Relaxed crystal structures

CuMgNiCoSe4 (P4/nmm), relaxed in r2SCAN+rVV10:
{"group": "P4/nmm", "origin": 2, "cell": {"a": 5.164, "c": 10.433}, "sites": [["Cu", "2a", 0.75, 0.25, 0], ["Mg", "2c", 0.25, 0.25, 0.2469], ["Ni", "2b", 0.75, 0.25, 0.5], ["Co", "2c", 0.25, 0.25, 0.7495], ["Se", "2c", 0.25, 0.25, 0.5099], ["Se", "2c", 0.25, 0.25, 0.9903], ["Se", "4f", 0.75, 0.25, 0.2638]]}

CuMgNiCoSe4 (P3m1), relaxed in r2SCAN+rVV10:
{"group": "P3m1", "cell": {"a": 3.674, "c": 11.982}, "sites": [["Se", "1a", 0, 0, 0], ["Cu", "1b", "1/3", "2/3", 0.097], ["Se", "1b", "1/3", "2/3", 0.2884], ["Co", "1a", 0, 0, 0.3855], ["Se", "1c", "2/3", "1/3", 0.4902], ["Ni", "1a", 0, 0, 0.612], ["Se", "1b", "1/3", "2/3", 0.7227], ["Mg", "1c", "2/3", "1/3", 0.8678]]}

CuMgNiCoSe4 (I-4), relaxed in r2SCAN+rVV10:
{"group": "I-4", "cell": {"a": 5.615, "c": 10.896}, "sites": [["Mg", "2a", 0, 0, 0], ["Ni", "2b", 0, 0, 0.5], ["Cu", "2c", 0, 0.5, 0.25], ["Co", "2d", 0, 0.5, 0.75], ["Se", "8g", 0.2705, 0.2655, 0.1308]]}

CuMgNiCoSe4 (Cmm2), relaxed in r2SCAN+rVV10:
{"group": "Cmm2", "cell": {"a": 7.539, "b": 7.606, "c": 21.77}, "sites": [["Cu", "2a", 0, 0, 0], ["Cu", "2a", 0, 0, 0.4801], ["Cu", "2b", 0, 0.5, 0.0002], ["Cu", "2b", 0, 0.5, 0.498], ["Mg", "4d", 0.2481, 0, 0.6899], ["Mg", "4e", 0, 0.2509, 0.8015], ["Ni", "4c", 0.25, 0.25, 0.0011], ["Ni", "4c", 0.25, 0.25, 0.4895], ["Co", "2a", 0, 0, 0.2419], ["Co", "2b", 0, 0.5, 0.2437], ["Co", "4c", 0.25, 0.25, 0.2473], ["Se", "4d", 0.237, 0, 0.5543], ["Se", "4d", 0.2488, 0, 0.3099], ["Se", "4d", 0.2493, 0, 0.8126], ["Se", "4d", 0.2496, 0, 0.0664], ["Se", "4e", 0, 0.2503, 0.9354], ["Se", "4e", 0, 0.2516, 0.18], ["Se", "4e", 0, 0.2518, 0.6784], ["Se", "4e", 0, 0.2638, 0.4242]]}

CuCoSe2 (P63mc), relaxed in r2SCAN+rVV10:
{"group": "P6_3mc", "cell": {"a": 3.525, "c": 12.639}, "sites": [["Se", "2b", "1/3", "2/3", 0], ["Cu", "2a", 0, 0, 0.1147], ["Se", "2a", 0, 0, 0.2961], ["Co", "2b", "1/3", "2/3", 0.391]]}

CuMgNiCoSe4 (P21/m), relaxed in r2SCAN+rVV10:
{"group": "P2_1/m", "cell": {"a": 6.479, "b": 3.761, "c": 23.246, "beta": 94.57}, "sites": [["Cu", "2e", 0.9226, 0.25, 0.0277], ["Cu", "2e", 0.4282, 0.75, 0.0287], ["Se", "2e", 0.6068, 0.25, 0.0786], ["Se", "2e", 0.1037, 0.75, 0.0782], ["Mg", "2e", 0.2873, 0.25, 0.1475], ["Mg", "2e", 0.797, 0.75, 0.151], ["Se", "2e", 0.9821, 0.25, 0.2198], ["Se", "2e", 0.4728, 0.75, 0.2133], ["Co", "2e", 0.6525, 0.25, 0.2768], ["Co", "2e", 0.1793, 0.75, 0.2879], ["Se", "2e", 0.3532, 0.25, 0.3393], ["Se", "2e", 0.8438, 0.75, 0.3346], ["Ni", "2e", 0.7022, 0.25, 0.3911], ["Se", "2e", 0.06, 0.25, 0.4458], ["Se", "2e", 0.5711, 0.75, 0.4501], ["Ni", "2e", 0.7644, 0.25, 0.5049]]}

CuMgNiCoSe4 (P63/mmc), relaxed in r2SCAN+rVV10:
{"group": "P6_3/mmc", "cell": {"a": 3.677, "c": 47.511}, "sites": [["Se", "2a", 0, 0, 0], ["Mg", "4f", "2/3", "1/3", 0.0339], ["Se", "4f", "1/3", "2/3", 0.0691], ["Cu", "4e", 0, 0, 0.0927], ["Se", "4e", 0, 0, 0.1413], ["Co", "4f", "1/3", "2/3", 0.1655], ["Se", "4f", "2/3", "1/3", 0.1924], ["Ni", "4f", "1/3", "2/3", 0.2219], ["Se", "2b", 0, 0, 0.25]]}

CuMgNiCoSe4 (R3m), relaxed in r2SCAN+rVV10:
{"group": "R3m", "cell": {"a": 7.333, "c": 72.739}, "sites": [["Se", "3a", 0, 0, 0], ["Se", "9b", 0.4989, 0.5011, -0.0021], ["Ni", "3a", 0, 0, 0.678], ["Ni", "9b", 0.1689, 0.8311, 0.012], ["Ni", "9b", 0.4977, 0.5023, 0.0323], ["Se", "3a", 0, 0, 0.7105], ["Se", "9b", 0.1574, 0.8426, 0.0435], ["Ni", "3a", 0, 0, 0.3861], ["Co", "3a", 0, 0, 0.0616], ["Cu", "3a", 0, 0, 0.743], ["Se", "3a", 0, 0, 0.418], ["Se", "9b", 0.8522, 0.1478, 0.083], ["Co", "9b", 0.1657, 0.8343, 0.1009], ["Se", "3a", 0, 0, 0.1172], ["Se", "9b", 0.4836, 0.5164, 0.1185], ["Cu", "3a", 0, 0, 0.7938], ["Co", "3a", 0, 0, 0.4718], ["Cu", "3a", 0, 0, 0.1497], ["Se", "3a", 0, 0, 0.8264], ["Se", "9b", 0.1842, 0.8158, 0.1583], ["Co", "9b", 0.4991, 0.5009, 0.1762], ["Se", "3a", 0, 0, 0.5261], ["Se", "9b", 0.8195, 0.1805, 0.1934], ["Cu", "3a", 0, 0, 0.2012], ["Cu", "3a", 0, 0, 0.5576], ["Cu", "9b", 0.8389, 0.1611, 0.2247], ["Se", "3a", 0, 0, 0.2419], ["Se", "9b", 0.4994, 0.5006, 0.241], ["Mg", "3a", 0, 0, 0.9289], ["Mg", "9b", 0.1721, 0.8279, 0.2634], ["Se", "3a", 0, 0, 0.6207], ["Se", "9b", 0.8327, 0.1673, 0.286], ["Mg", "3a", 0, 0, 0.3068], ["Mg", "9b", 0.5045, 0.4955, 0.3078]]}

CuMgNiCoSe4 (P63/mmc), relaxed in r2SCAN+rVV10:
{"group": "P6_3/mmc", "cell": {"a": 3.778, "c": 49.006}, "sites": [["Se", "2a", 0, 0, 0], ["Mg", "4f", "2/3", "1/3", 0.0324], ["Se", "4f", "1/3", "2/3", 0.066], ["Cu", "4e", 0, 0, 0.0864], ["Se", "4e", 0, 0, 0.134], ["Co", "4f", "2/3", "1/3", 0.1515], ["Se", "4f", "2/3", "1/3", 0.1987], ["Ni", "4e", 0, 0, 0.2221], ["Se", "2c", "1/3", "2/3", 0.25]]}

CuCoSe2 (I-42d), relaxed in r2SCAN+rVV10:
{"group": "I-42d", "cell": {"a": 5.457, "c": 10.735}, "sites": [["Cu", "4a", 0, 0, 0], ["Co", "4b", 0, 0, 0.5], ["Se", "8d", 0.256, 0.25, 0.125]]}

CuMgNiCoSe4 (P21/m), relaxed in r2SCAN+rVV10:
{"group": "P2_1/m", "cell": {"a": 6.569, "b": 3.78, "c": 61.124, "beta": 90.25}, "sites": [["Mg", "2e", 0.7502, 0.25, 0], ["Se", "2e", 0.0847, 0.25, 0.026], ["Se", "2e", 0.584, 0.75, 0.026], ["Mg", "2e", 0.4191, 0.25, 0.052], ["Mg", "2e", 0.9181, 0.75, 0.052], ["Se", "2e", 0.7537, 0.25, 0.078], ["Se", "2e", 0.252, 0.75, 0.0781], ["Mg", "2e", 0.0882, 0.25, 0.1039], ["Mg", "2e", 0.5854, 0.75, 0.1041], ["Se", "2e", 0.4219, 0.25, 0.1305], ["Se", "2e", 0.9202, 0.75, 0.131], ["Co", "2e", 0.7494, 0.25, 0.148], ["Cu", "2e", 0.2567, 0.75, 0.1483], ["Se", "2e", 0.7553, 0.25, 0.1861], ["Se", "2e", 0.253, 0.75, 0.1861], ["Co", "2e", 0.0852, 0.25, 0.1995], ["Cu", "2e", 0.5885, 0.75, 0.2001], ["Se", "2e", 0.0884, 0.25, 0.2379], ["Se", "2e", 0.585, 0.75, 0.2389], ["Co", "2e", 0.4166, 0.25, 0.252], ["Cu", "2e", 0.9235, 0.75, 0.2522], ["Se", "2e", 0.4204, 0.25, 0.2903], ["Se", "2e", 0.9184, 0.75, 0.291], ["Co", "2e", 0.7505, 0.25, 0.304], ["Cu", "2e", 0.2561, 0.75, 0.3046], ["Se", "2e", 0.7526, 0.25, 0.3422], ["Se", "2e", 0.2501, 0.75, 0.3434], ["Co", "2e", 0.081, 0.25, 0.3562], ["Cu", "2e", 0.5882, 0.75, 0.3567], ["Se", "2e", 0.0844, 0.25, 0.3941], ["Se", "2e", 0.584, 0.75, 0.3949], ["Ni", "2e", 0.7512, 0.25, 0.4133], ["Ni", "2e", 0.2522, 0.75, 0.4131], ["Se", "2e", 0.4144, 0.25, 0.4362], ["Se", "2e", 0.9167, 0.75, 0.4358], ["Ni", "2e", 0.7481, 0.25, 0.457], ["Ni", "2e", 0.2479, 0.75, 0.457], ["Se", "2e", 0.0824, 0.25, 0.4786], ["Se", "2e", 0.5825, 0.75, 0.4786], ["Ni", "2e", 0.7502, 0.25, 0.5]]}

CuMgNiCoSe4 (P21/m), relaxed in r2SCAN+rVV10:
{"group": "P2_1/m", "cell": {"a": 12.799, "b": 3.758, "c": 6.317, "beta": 90.19}, "sites": [["Mg", "2e", 0.3521, 0.75, 0.5098], ["Co", "2e", 0.0543, 0.75, 0.4036], ["Ni", "2e", 0.8645, 0.75, 0.0027], ["Cu", "2e", 0.5558, 0.75, 0.1102], ["Se", "2e", 0.9652, 0.25, 0.2215], ["Se", "2e", 0.4582, 0.25, 0.2656], ["Se", "2e", 0.2044, 0.75, 0.2046], ["Se", "2e", 0.7253, 0.75, 0.2569]]}

CuCoSe2 (R3m), relaxed in r2SCAN+rVV10:
{"group": "R3m", "cell": {"a": 3.845, "c": 18.867}, "sites": [["Cu", "3a", 0, 0, 0], ["Se", "3a", 0, 0, 0.127], ["Co", "3a", 0, 0, 0.503], ["Se", "3a", 0, 0, 0.6267]]}

CuMgNiCoSe4 (P3m1), relaxed in r2SCAN+rVV10:
{"group": "P3m1", "cell": {"a": 3.805, "c": 121.847}, "sites": [["Se", "1a", 0, 0, 0], ["Mg", "1b", "1/3", "2/3", 0.0134], ["Se", "1c", "2/3", "1/3", 0.0263], ["Mg", "1a", 0, 0, 0.0394], ["Se", "1b", "1/3", "2/3", 0.0523], ["Mg", "1c", "2/3", "1/3", 0.0654], ["Se", "1a", 0, 0, 0.0783], ["Mg", "1b", "1/3", "2/3", 0.0914], ["Se", "1c", "2/3", "1/3", 0.1044], ["Mg", "1a", 0, 0, 0.1174], ["Se", "1b", "1/3", "2/3", 0.1304], ["Mg", "1c", "2/3", "1/3", 0.1435], ["Se", "1a", 0, 0, 0.1564], ["Mg", "1b", "1/3", "2/3", 0.1695], ["Se", "1c", "2/3", "1/3", 0.1824], ["Mg", "1a", 0, 0, 0.1955], ["Se", "1b", "1/3", "2/3", 0.2085], ["Mg", "1c", "2/3", "1/3", 0.2216], ["Se", "1a", 0, 0, 0.2345], ["Mg", "1b", "1/3", "2/3", 0.2476], ["Se", "1c", "2/3", "1/3", 0.261], ["Cu", "1a", 0, 0, 0.269], ["Se", "1a", 0, 0, 0.2882], ["Co", "1b", "1/3", "2/3", 0.2953], ["Se", "1b", "1/3", "2/3", 0.3144], ["Cu", "1c", "2/3", "1/3", 0.3208], ["Se", "1c", "2/3", "1/3", 0.3403], ["Co", "1a", 0, 0, 0.3474], ["Se", "1a", 0, 0, 0.3665], ["Cu", "1b", "1/3", "2/3", 0.3729], ["Se", "1b", "1/3", "2/3", 0.3925], ["Co", "1c", "2/3", "1/3", 0.3996], ["Se", "1c", "2/3", "1/3", 0.4187], ["Cu", "1a", 0, 0, 0.4251], ["Se", "1a", 0, 0, 0.4446], ["Co", "1b", "1/3", "2/3", 0.4517], ["Se", "1b", "1/3", "2/3", 0.4708], ["Cu", "1c", "2/3", "1/3", 0.4772], ["Se", "1c", "2/3", "1/3", 0.4967], ["Co", "1a", 0, 0, 0.5039], ["Se", "1a", 0, 0, 0.5231], ["Cu", "1c", "2/3", "1/3", 0.5299], ["Se", "1c", "2/3", "1/3", 0.5494], ["Co", "1b", "1/3", "2/3", 0.5566], ["Se", "1b", "1/3", "2/3", 0.5758], ["Cu", "1c", "2/3", "1/3", 0.5826], ["Se", "1c", "2/3", "1/3", 0.602], ["Co", "1a", 0, 0, 0.6092], ["Se", "1a", 0, 0, 0.6283], ["Cu", "1b", "1/3", "2/3", 0.6347], ["Se", "1b", "1/3", "2/3", 0.6542], ["Co", "1c", "2/3", "1/3", 0.6613], ["Se", "1c", "2/3", "1/3", 0.6804], ["Cu", "1a", 0, 0, 0.6868], ["Se", "1a", 0, 0, 0.7063], ["Co", "1b", "1/3", "2/3", 0.7134], ["Se", "1b", "1/3", "2/3", 0.7325], ["Cu", "1c", "2/3", "1/3", 0.7389], ["Se", "1c", "2/3", "1/3", 0.7585], ["Co", "1a", 0, 0, 0.7654], ["Se", "1a", 0, 0, 0.7844], ["Ni", "1c", "2/3", "1/3", 0.7938], ["Se", "1b", "1/3", "2/3", 0.8052], ["Ni", "1c", "2/3", "1/3", 0.8158], ["Se", "1a", 0, 0, 0.8266], ["Ni", "1c", "2/3", "1/3", 0.8373], ["Se", "1b", "1/3", "2/3", 0.8482], ["Ni", "1c", "2/3", "1/3", 0.8589], ["Se", "1a", 0, 0, 0.8698], ["Ni", "1c", "2/3", "1/3", 0.8805], ["Se", "1b", "1/3", "2/3", 0.8914], ["Ni", "1c", "2/3", "1/3", 0.9022], ["Se", "1a", 0, 0, 0.913], ["Ni", "1c", "2/3", "1/3", 0.9238], ["Se", "1b", "1/3", "2/3", 0.9346], ["Ni", "1c", "2/3", "1/3", 0.9454], ["Se", "1a", 0, 0, 0.9562], ["Ni", "1c", "2/3", "1/3", 0.9671], ["Se", "1b", "1/3", "2/3", 0.9778], ["Ni", "1c", "2/3", "1/3", 0.9891]]}

CuMgNiCoSe4 (P-6m2), relaxed in r2SCAN+rVV10:
{"group": "P-6m2", "cell": {"a": 7.459, "c": 23.691}, "sites": [["Se", "1a", 0, 0, 0], ["Se", "3j", 0.5003, 0.4997, 0], ["Mg", "2i", "2/3", "1/3", 0.0683], ["Mg", "6n", 0.1652, 0.8348, 0.0682], ["Se", "2h", "1/3", "2/3", 0.1354], ["Se", "6n", 0.833, 0.167, 0.1383], ["Co", "2g", 0, 0, 0.1823], ["Cu", "6n", 0.4966, 0.5034, 0.1857], ["Cu", "2h", "1/3", "2/3", 0.2564], ["Se", "2g", 0, 0, 0.281], ["Se", "6n", 0.511, 0.489, 0.2826], ["Co", "6n", 0.835, 0.165, 0.3324], ["Se", "2i", "2/3", "1/3", 0.3923], ["Se", "6n", 0.1634, 0.8366, 0.3898], ["Ni", "2h", "1/3", "2/3", 0.439], ["Ni", "6n", 0.837, 0.163, 0.4446], ["Se", "1b", 0, 0, 0.5], ["Se", "3k", 0.4978, 0.5022, 0.5]]}

CuMgNiCoSe4 (P21/m), relaxed in r2SCAN+rVV10:
{"group": "P2_1/m", "cell": {"a": 6.392, "b": 3.674, "c": 24.14, "beta": 96.04}, "sites": [["Cu", "2e", 0.1562, 0.25, 0.1833], ["Cu", "2e", 0.3423, 0.25, 0.8163], ["Mg", "2e", 0.1102, 0.25, 0.0668], ["Mg", "2e", 0.3908, 0.25, 0.9329], ["Ni", "2e", 0.5851, 0.25, 0.5286], ["Ni", "2e", 0.9705, 0.25, 0.5637], ["Co", "2e", 0.5459, 0.25, 0.3292], ["Co", "2e", 0.9444, 0.25, 0.6714], ["Se", "2e", 0.0287, 0.25, 0.8627], ["Se", "2e", 0.1979, 0.25, 0.2795], ["Se", "2e", 0.2255, 0.25, 0.4977], ["Se", "2e", 0.3031, 0.25, 0.72], ["Se", "2e", 0.4714, 0.25, 0.1377], ["Se", "2e", 0.598, 0.25, 0.624], ["Se", "2e", 0.7499, 0.25, 0.0001], ["Se", "2e", 0.8914, 0.25, 0.3786]]}
